Relaxed crystal structures

CdAs2 (P41212), relaxed in HSE06:
{"group": "P4_12_12", "cell": {"a": 5.648, "c": 20.76}, "sites": [["Cd", "8b", 0.1316, 0.3525, 0.2994], ["As", "8b", 0.0096, 0.0214, 0.1263], ["As", "8b", 0.1839, 0.705, 0.0611]]}
